Relaxed structures: CaLaIr4As4

Biaxial strain was applied to CaLaIr4As4 in the (001) plane. Positive strain is tensile. The atoms and the rest of the lattice relaxed, so that the only stress is the imposed one.

CaLaIr4As4 (P4/mmm), relaxed in LAK (VASP):
{"group": "P4/mmm", "cell": {"a": 4.085, "c": 11.952}, "sites": [["As", "2g", 0, 0, 0.3639], ["As", "2h", 0.5, 0.5, 0.1302], ["Ca", "1a", 0, 0, 0], ["Ir", "4i", 0, 0.5, 0.2463], ["La", "1d", 0.5, 0.5, 0.5]]}

CaLaIr4As4 (P4/mmm), +1.5% biaxial strain in the (001) plane, relaxed in r2SCAN (VASP):
{"group": "P4/mmm", "cell": {"a": 4.104, "c": 11.636}, "sites": [["As", "2g", 0, 0, 0.3666], ["As", "2h", 0.5, 0.5, 0.1293], ["Ca", "1a", 0, 0, 0], ["Ir", "4i", 0, 0.5, 0.2466], ["La", "1d", 0.5, 0.5, 0.5]]}

CaLaIr4As4 (P4/mmm), +1.5% biaxial strain in the (001) plane, relaxed in PBEsol (VASP):
{"group": "P4/mmm", "cell": {"a": 4.089, "c": 11.354}, "sites": [["As", "2g", 0, 0, 0.3712], ["As", "2h", 0.5, 0.5, 0.1266], ["Ca", "1a", 0, 0, 0], ["Ir", "4i", 0, 0.5, 0.2464], ["La", "1d", 0.5, 0.5, 0.5]]}

CaLaIr4As4 (P4/mmm), +3% biaxial strain in the (001) plane, relaxed in r2SCAN (VASP):
{"group": "P4/mmm", "cell": {"a": 4.165, "c": 11.401}, "sites": [["As", "2g", 0, 0, 0.3672], ["As", "2h", 0.5, 0.5, 0.1292], ["Ca", "1a", 0, 0, 0], ["Ir", "4i", 0, 0.5, 0.246], ["La", "1d", 0.5, 0.5, 0.5]]}

CaLaIr4As4 (P4/mmm), +3% biaxial strain in the (001) plane, relaxed in PBEsol (VASP):
{"group": "P4/mmm", "cell": {"a": 4.149, "c": 11.116}, "sites": [["As", "2g", 0, 0, 0.3713], ["As", "2h", 0.5, 0.5, 0.126], ["Ca", "1a", 0, 0, 0], ["Ir", "4i", 0, 0.5, 0.2449], ["La", "1d", 0.5, 0.5, 0.5]]}

CaLaIr4As4 (P4/mmm), +4.5% biaxial strain in the (001) plane, relaxed in r2SCAN (VASP):
{"group": "P4/mmm", "cell": {"a": 4.226, "c": 11.158}, "sites": [["As", "2g", 0, 0, 0.3673], ["As", "2h", 0.5, 0.5, 0.1287], ["Ca", "1a", 0, 0, 0], ["Ir", "4i", 0, 0.5, 0.2447], ["La", "1d", 0.5, 0.5, 0.5]]}

CaLaIr4As4 (P4/mmm), +4.5% biaxial strain in the (001) plane, relaxed in PBEsol (VASP):
{"group": "P4/mmm", "cell": {"a": 4.21, "c": 10.758}, "sites": [["As", "2g", 0, 0, 0.3701], ["As", "2h", 0.5, 0.5, 0.1219], ["Ca", "1a", 0, 0, 0], ["Ir", "4i", 0, 0.5, 0.2399], ["La", "1d", 0.5, 0.5, 0.5]]}

CaLaIr4As4 (P4/mmm), +4.5% biaxial strain in the (001) plane, relaxed in LAK (VASP):
{"group": "P4/mmm", "cell": {"a": 4.269, "c": 11.252}, "sites": [["As", "2g", 0, 0, 0.3653], ["As", "2h", 0.5, 0.5, 0.1293], ["Ca", "1a", 0, 0, 0], ["Ir", "4i", 0, 0.5, 0.2437], ["La", "1d", 0.5, 0.5, 0.5]]}

CaLaIr4As4 (P4/mmm), +4.5% biaxial strain in the (001) plane, other dimensions held, relaxed in r2SCAN (VASP):
{"group": "P4/mmm", "cell": {"a": 4.226, "c": 11.856}, "sites": [["As", "2g", 0, 0, 0.364], ["As", "2h", 0.5, 0.5, 0.1356], ["Ca", "1a", 0, 0, 0], ["Ir", "4i", 0, 0.5, 0.2489], ["La", "1d", 0.5, 0.5, 0.5]]}

CaLaIr4As4 (P4/mmm), +4.5% biaxial strain in the (001) plane, other dimensions held, relaxed in PBEsol (VASP):
{"group": "P4/mmm", "cell": {"a": 4.21, "c": 11.608}, "sites": [["As", "2g", 0, 0, 0.3679], ["As", "2h", 0.5, 0.5, 0.1337], ["Ca", "1a", 0, 0, 0], ["Ir", "4i", 0, 0.5, 0.2494], ["La", "1d", 0.5, 0.5, 0.5]]}
